Relaxed structures: SrMg5Bi4

One point defect at a time was put into SrMg5Bi4: Mg vacancy (6-fold site); Mg-on-Sr antisite; Bi vacancy (4-fold site). The perfect cell has 40 atoms. Its lattice was held, and the atoms relaxed.

A neutral Mg vacancy (6-fold site) in SrMg5Bi4 (P-3m1), 40-atom cell, relaxed in r2SCAN:
{"group": "P-3m1", "cell": {"a": 9.481, "c": 15.414}, "sites": [["Bi", "2d", "1/3", "2/3", 0.3929], ["Bi", "2d", "1/3", "2/3", 0.8717], ["Bi", "6i", 0.1662, 0.3325, 0.1357], ["Bi", "6i", 0.1699, 0.3397, 0.6059], ["Mg", "2d", "1/3", "2/3", 0.1996], ["Mg", "2d", "1/3", "2/3", 0.6777], ["Mg", "3f", 0, 0.5, 0.5], ["Mg", "6i", 0.1634, 0.3268, 0.3306], ["Mg", "6i", 0.1686, 0.3373, 0.7998], ["Sr", "1a", 0, 0, 0], ["Sr", "3e", 0, 0.5, 0]]}

A neutral Mg vacancy (6-fold site) in SrMg5Bi4 (P-3m1), 40-atom cell, relaxed in PBEsol:
{"group": "P-3m1", "cell": {"a": 9.453, "c": 15.232}, "sites": [["Bi", "2d", "1/3", "2/3", 0.395], ["Bi", "2d", "1/3", "2/3", 0.8733], ["Bi", "6i", 0.166, 0.332, 0.1333], ["Bi", "6i", 0.1688, 0.3375, 0.6025], ["Mg", "2d", "1/3", "2/3", 0.1989], ["Mg", "2d", "1/3", "2/3", 0.6759], ["Mg", "3f", 0, 0.5, 0.5], ["Mg", "6i", 0.1637, 0.3275, 0.3295], ["Mg", "6i", 0.1689, 0.3378, 0.7994], ["Sr", "1a", 0, 0, 0], ["Sr", "3e", 0, 0.5, 0]]}

A neutral Mg-on-Sr antisite in SrMg5Bi4 (P-3m1), 40-atom cell, relaxed in r2SCAN:
{"group": "P-3m1", "cell": {"a": 9.481, "c": 15.414}, "sites": [["Bi", "2d", "1/3", "2/3", 0.3864], ["Bi", "2d", "1/3", "2/3", 0.8668], ["Bi", "6i", 0.1609, 0.3218, 0.1279], ["Bi", "6i", 0.1667, 0.3334, 0.6068], ["Mg", "1a", 0, 0, 0], ["Mg", "1b", 0, 0, 0.5], ["Mg", "2d", "1/3", "2/3", 0.1899], ["Mg", "2d", "1/3", "2/3", 0.6747], ["Mg", "3f", 0, 0.5, 0.5], ["Mg", "6i", 0.1658, 0.3316, 0.322], ["Mg", "6i", 0.1671, 0.3343, 0.8024], ["Sr", "3e", 0, 0.5, 0]]}

A neutral Mg-on-Sr antisite in SrMg5Bi4 (P-3m1), 40-atom cell, relaxed in PBEsol:
{"group": "P-3m1", "cell": {"a": 9.453, "c": 15.232}, "sites": [["Bi", "2d", "1/3", "2/3", 0.3884], ["Bi", "2d", "1/3", "2/3", 0.8691], ["Bi", "6i", 0.1605, 0.3209, 0.1252], ["Bi", "6i", 0.1666, 0.3331, 0.6044], ["Mg", "1a", 0, 0, 0], ["Mg", "1b", 0, 0, 0.5], ["Mg", "2d", "1/3", "2/3", 0.1887], ["Mg", "2d", "1/3", "2/3", 0.6745], ["Mg", "3f", 0, 0.5, 0.5], ["Mg", "6i", 0.1659, 0.3318, 0.3215], ["Mg", "6i", 0.1672, 0.3344, 0.8024], ["Sr", "3e", 0, 0.5, 0]]}

A neutral Bi vacancy (4-fold site) in SrMg5Bi4 (P-3m1), 40-atom cell, relaxed in r2SCAN:
{"group": "P3m1", "cell": {"a": 9.481, "c": 15.414}, "sites": [["Bi", "1a", 0, 0, 0.3924], ["Bi", "1b", "1/3", "2/3", 0.1336], ["Bi", "1b", "1/3", "2/3", 0.606], ["Bi", "3d", 0.3295, 0.1648, 0.6083], ["Bi", "3d", 0.3317, 0.1658, 0.1306], ["Bi", "3d", 0.5002, 0.0004, 0.8661], ["Bi", "3d", 0.5004, 0.0008, 0.3923], ["Mg", "1a", 0, 0, 0.1984], ["Mg", "1a", 0, 0, 0.6852], ["Mg", "1b", "1/3", "2/3", 0.3274], ["Mg", "1b", "1/3", "2/3", 0.7996], ["Mg", "1c", "2/3", "1/3", 0.4975], ["Mg", "3d", 0.1656, 0.3313, 0.5011], ["Mg", "3d", 0.3229, 0.1615, 0.8022], ["Mg", "3d", 0.3324, 0.1662, 0.3255], ["Mg", "3d", 0.5007, 0.0014, 0.1978], ["Mg", "3d", 0.501, 0.002, 0.6727], ["Sr", "1c", "2/3", "1/3", 0.9987], ["Sr", "3d", 0.1697, 0.3394, 0.0007]]}

A neutral Bi vacancy (4-fold site) in SrMg5Bi4 (P-3m1), 40-atom cell, relaxed in PBEsol:
{"group": "P3m1", "cell": {"a": 9.453, "c": 15.232}, "sites": [["Bi", "1b", "1/3", "2/3", 0.395], ["Bi", "1c", "2/3", "1/3", 0.133], ["Bi", "1c", "2/3", "1/3", 0.603], ["Bi", "3d", 0.1676, 0.3351, 0.128], ["Bi", "3d", 0.169, 0.3381, 0.6055], ["Bi", "3d", 0.331, 0.1655, 0.3955], ["Bi", "3d", 0.333, 0.1665, 0.8681], ["Mg", "1a", 0, 0, 0.4995], ["Mg", "1b", "1/3", "2/3", 0.1986], ["Mg", "1b", "1/3", "2/3", 0.6842], ["Mg", "1c", "2/3", "1/3", 0.3296], ["Mg", "1c", "2/3", "1/3", 0.7994], ["Mg", "3d", 0.001, 0.5005, 0.5004], ["Mg", "3d", 0.1674, 0.3347, 0.3255], ["Mg", "3d", 0.1718, 0.3436, 0.8019], ["Mg", "3d", 0.331, 0.1655, 0.1981], ["Mg", "3d", 0.3315, 0.1658, 0.672], ["Sr", "1a", 0, 0, 0.9986], ["Sr", "3d", 0.5036, 0.0072, 0.0015]]}
